Relaxed crystal structures

Nb2Te2S (P21/m), relaxed in r2SCAN:
{"group": "P2_1/m", "cell": {"a": 6.863, "b": 3.588, "c": 9.593, "beta": 101.96}, "sites": [["Nb", "2e", 0.1094, 0.25, 0.1152], ["Nb", "2e", 0.3274, 0.25, 0.5056], ["Te", "2e", 0.5221, 0.25, 0.2807], ["Te", "2e", 0.9742, 0.25, 0.6608], ["S", "2e", 0.7577, 0.25, 0.0083]]}

Nb2Te2S (P21/m), relaxed in r2SCAN:
{"group": "P2_1/m", "cell": {"a": 8.052, "b": 3.432, "c": 10.996, "beta": 117.46}, "sites": [["Nb", "2e", 0.131, 0.25, 0.122], ["Nb", "2e", 0.3386, 0.25, 0.4525], ["Te", "2e", 0.561, 0.25, 0.3221], ["S", "2e", 0.8833, 0.25, 0.7093], ["Te", "2e", 0.7491, 0.25, 1.0218]]}

Cu5Nb24S40 (Cm), relaxed in r2SCAN:
{"group": "Cm", "cell": {"a": 26.053, "b": 3.345, "c": 29.027, "beta": 94.68}, "sites": [["Cu", "2a", 0, 0, 0], ["Cu", "2a", 0, 0, 0.1957], ["Cu", "2a", -0.0032, 0, 0.5948], ["Cu", "2a", 0.5001, 0, 0.895], ["Cu", "2a", 0.9647, 0, 0.3317], ["Nb", "2a", 0.1043, 0, 0.6046], ["Nb", "2a", 0.1053, 0, 0.8036], ["Nb", "2a", 0.1092, 0, 0.41], ["Nb", "2a", 0.1101, 0, 0.0064], ["Nb", "2a", 0.1089, 0, 0.2072], ["Nb", "2a", 0.2303, 0, 0.6191], ["Nb", "2a", 0.2311, 0, 0.8189], ["Nb", "2a", 0.3539, 0, 0.0198], ["Nb", "2a", 0.3564, 0, 0.2217], ["Nb", "2a", 0.3545, 0, 0.4217], ["Nb", "2a", 0.3551, 0, 0.6226], ["Nb", "2a", 0.3573, 0, 0.8207], ["Nb", "2a", 0.6046, 0, 0.705], ["Nb", "2a", 0.6077, 0, 0.9032], ["Nb", "2a", 0.6102, 0, 0.1061], ["Nb", "2a", 0.6084, 0, 0.3049], ["Nb", "2a", 0.6081, 0, 0.5071], ["Nb", "2a", 0.7314, 0, 0.7065], ["Nb", "2a", 0.7327, 0, 0.907], ["Nb", "2a", 0.8563, 0, 0.3202], ["Nb", "2a", 0.8547, 0, 0.1169], ["Nb", "2a", 0.8519, 0, 0.5192], ["Nb", "2a", 0.8575, 0, 0.9209], ["Nb", "2a", 0.8579, 0, 0.722], ["S", "2a", 0.0453, 0, 0.7336], ["S", "2a", 0.0458, 0, 0.5327], ["S", "2a", 0.0474, 0, 0.9343], ["S", "2a", 0.0496, 0, 0.1342], ["S", "2a", 0.0494, 0, 0.337], ["S", "2a", 0.1662, 0, 0.3451], ["S", "2a", 0.169, 0, 0.145], ["S", "2a", 0.1701, 0, 0.7419], ["S", "2a", 0.1686, 0, 0.5456], ["S", "2a", 0.1706, 0, 0.9428], ["S", "2a", 0.2943, 0, 0.0817], ["S", "2a", 0.2969, 0, 0.2831], ["S", "2a", 0.2927, 0, 0.4816], ["S", "2a", 0.296, 0, 0.6851], ["S", "2a", 0.2971, 0, 0.884], ["S", "2a", 0.415, 0, 0.0895], ["S", "2a", 0.4189, 0, 0.2908], ["S", "2a", 0.4132, 0, 0.4931], ["S", "2a", 0.4168, 0, 0.8914], ["S", "2a", 0.417, 0, 0.692], ["S", "2a", 0.5427, 0, 0.6357], ["S", "2a", 0.5453, 0, 0.8315], ["S", "2a", 0.5482, 0, 0.0362], ["S", "2a", 0.546, 0, 0.2361], ["S", "2a", 0.5484, 0, 0.4364], ["S", "2a", 0.6651, 0, 0.6413], ["S", "2a", 0.6668, 0, 0.8411], ["S", "2a", 0.6693, 0, 0.0437], ["S", "2a", 0.6683, 0, 0.2439], ["S", "2a", 0.6689, 0, 0.4459], ["S", "2a", 0.7915, 0, 0.5833], ["S", "2a", 0.7921, 0, 0.7833], ["S", "2a", 0.7936, 0, 0.981], ["S", "2a", 0.7963, 0, 0.3818], ["S", "2a", 0.7983, 0, 0.1822], ["S", "2a", 0.9153, 0, 0.1895], ["S", "2a", 0.9154, 0, 0.3935], ["S", "2a", 0.9126, 0, 0.5913], ["S", "2a", 0.9154, 0, 0.9923], ["S", "2a", 0.9171, 0, 0.7925]]}

Nb5Se2S2 (C2/m), relaxed in r2SCAN:
{"group": "C2/m", "cell": {"a": 13.728, "b": 3.395, "c": 9.516, "beta": 132.95}, "sites": [["Nb", "2a", 0, 0, 0], ["Nb", "4i", 0.3056, 0, 0.6796], ["Nb", "4i", 0.3716, 0, 0.0733], ["Se", "4i", 0.0561, 0, 0.3492], ["S", "4i", 0.2634, 0, 0.2014]]}

Nb2S3 (P21/m), relaxed in r2SCAN:
{"group": "P2_1/m", "cell": {"a": 6.224, "b": 3.377, "c": 8.883, "beta": 102.76}, "sites": [["Nb", "2e", 0.1208, 0.25, 0.1362], ["Nb", "2e", 0.3144, 0.25, 0.5077], ["S", "2e", 0.5225, 0.25, 0.3031], ["S", "2e", 0.9626, 0.25, 0.6565], ["S", "2e", 0.7378, 0.25, 0.0133]]}
